Relaxed structures from a DFT study of the aqueous cleavage of the Si-O bond of Si(OH)2F-OSiH3 (a cluster model of SiO2) by water (helped by H2PO4⁻); 3 further explicit waters

They can include metastable forms and fragments. Learned potentials proposed many of the starting structures.

The reactants' complex (1 F, 15 H, 11 O, 1 P and 2 Si atoms, charge -1, singlet), relaxed in B3LYP-D4 in a continuum of water:
30
pbc="F F F"
O 0.374 1.84 -1.82
Si -1.219 1.624 -1.655
O -1.622 0.84 -0.293
F -1.871 3.099 -1.638
O -1.911 0.896 -2.916
Si -2.066 -0.338 -3.995
O 1.066 -1.675 -2.167
O 2.672 0.157 2.006
P 1.42 0.005 1.059
O 1.007 -1.524 1.262
O 0.274 0.895 1.505
O 1.875 0.242 -0.364
O -0.444 0.802 4.109
O 2.123 0.039 4.558
O -1.023 -2.001 -0.406
H 0.989 1.26 -1.277
H -0.963 0.899 0.469
H -2.96 0.12 -5.082
H -0.735 -0.686 -4.548
H -2.651 -1.519 -3.32
H 2.136 -0.871 4.895
H 0.981 -1.256 -3.036
H -0.248 0.881 3.138
H 2.48 0.085 3
H 1.431 -0.974 -1.575
H -0.639 1.704 4.404
H 1.165 0.298 4.534
H -0.408 -1.953 -1.177
H -1.437 -1.116 -0.38
H 0.205 -1.775 0.709

The products' complex (1 F, 15 H, 11 O, 1 P and 2 Si atoms, charge -1, singlet), relaxed in B3LYP-D4 in a continuum of water:
30
pbc="F F F"
O 2.542 0.358 0.325
Si 2.209 1.339 -0.938
O 1.943 0.45 -2.266
F 3.528 2.19 -1.289
O -0.55 -0.504 -2.092
Si -1.825 0.356 -2.713
O -3.45 -1.334 0.289
O -0.719 -1.124 0.439
P 0.164 -2.187 1.085
O 0.462 -1.745 2.593
O 1.582 -2.173 0.341
O -0.343 -3.585 1.098
O 1.055 2.417 -0.585
O -0.758 1.462 1.119
O 1.351 0.808 2.666
H 2.232 0.612 1.237
H 1.045 0.023 -2.305
H -1.334 0.99 -3.959
H -2.279 1.398 -1.76
H -2.968 -0.537 -3.03
H -3.621 -2.022 -0.37
H -2.468 -1.305 0.367
H 0.799 -0.815 2.696
H 1.986 -1.267 0.277
H -0.609 -0.799 -1.131
H 0.313 2.134 0.019
H -0.837 0.497 0.89
H -1.659 1.807 1.206
H 1.667 1.287 3.447
H 0.541 1.27 2.343

An intermediate (1 F, 15 H, 11 O, 1 P and 2 Si atoms, charge -1, singlet), relaxed in B3LYP-D4 in a continuum of water:
30
pbc="F F F"
O -0.958 1.441 0.56
Si -0.725 -0.134 1.021
O 1.078 -0.018 0.525
F -2.363 -0.276 1.47
O -0.182 -0.536 2.53
Si -0.88 -0.997 3.948
O -0.883 -1.343 -0.139
O 1.744 -0.384 -4.269
P 0.887 -0.075 -3.089
O -0.344 0.803 -3.603
O 1.542 0.629 -1.908
O 0.255 -1.448 -2.557
O 2.55 -2.113 1.192
O 0.881 2.968 -0.729
O -2.239 1.496 -1.881
H -0.198 1.981 0.226
H 1.634 -0.811 0.781
H 0.22 -1.256 4.907
H -1.754 0.071 4.49
H -1.674 -2.239 3.774
H -1.78 -1.704 -0.206
H -0.166 -1.4 -1.653
H -1.023 1.072 -2.913
H 1.281 0.2 -0.451
H 2.464 -2.81 0.522
H 2.207 -2.514 2.007
H 1.668 3.267 -0.249
H 1.189 2.201 -1.274
H -2.563 2.391 -2.063
H -1.867 1.536 -0.968

An intermediate (1 F, 15 H, 11 O, 1 P and 2 Si atoms, charge -1, singlet), relaxed in B3LYP-D4 in a continuum of water:
30
pbc="F F F"
O 0.962 0.106 -0.77
Si 0.047 1.515 -0.673
O -0.949 1.705 0.683
F 1.301 2.299 0.202
O -1.274 0.701 -1.55
Si -1.727 0.815 -3.129
O 2.361 -0.369 3.052
O -2.246 -1.312 -0.28
P -1.252 -2.519 -0.079
O -0.803 -2.472 1.434
O -0.001 -2.23 -0.983
O -1.851 -3.837 -0.384
O 0.118 2.668 -1.885
O -0.347 -0.152 2.564
O 3.318 -0.223 0.504
H 1.838 0.088 -0.304
H -1.872 1.473 0.506
H -2.41 2.098 -3.424
H -2.686 -0.291 -3.377
H -0.576 0.655 -4.052
H 1.386 -0.291 2.923
H 2.494 -1.247 3.442
H -0.634 -1.561 1.839
H 0.406 -1.283 -0.91
H -1.882 -0.507 -0.794
H 0.803 3.338 -1.753
H -0.908 -0.019 3.343
H -0.569 0.587 1.937
H 3.917 0.539 0.461
H 3.035 -0.274 1.453

An intermediate (1 F, 15 H, 11 O, 1 P and 2 Si atoms, charge -1, singlet), relaxed in B3LYP-D4 in a continuum of water:
30
pbc="F F F"
O 1.689 -0.116 -0.387
Si 0.843 1.233 -0.89
O -0.325 1.8 0.145
F 1.985 2.317 -0.273
O -0.414 0.02 -1.674
Si -0.899 -0.084 -3.284
O 0.288 0.695 2.578
O -1.502 -1.524 -0.074
P -0.719 -2.444 0.863
O -0.681 -1.783 2.316
O 0.79 -2.478 0.347
O -1.217 -3.839 1.014
O 0.988 1.792 -2.448
O -2.855 0.78 0.296
O 2.976 0.217 2.005
H 2.314 0.052 0.361
H -1.252 1.461 0.086
H 0.242 -0.438 -4.152
H -1.538 1.174 -3.718
H -1.895 -1.18 -3.295
H 0.027 1.223 1.783
H -0.046 1.18 3.348
H -0.34 -0.843 2.374
H 1.134 -1.588 0.03
H -0.859 -0.668 -1
H 1.616 2.518 -2.572
H -2.501 -0.142 0.302
H -3.163 0.943 1.2
H 3.234 -0.656 2.338
H 2.082 0.379 2.384
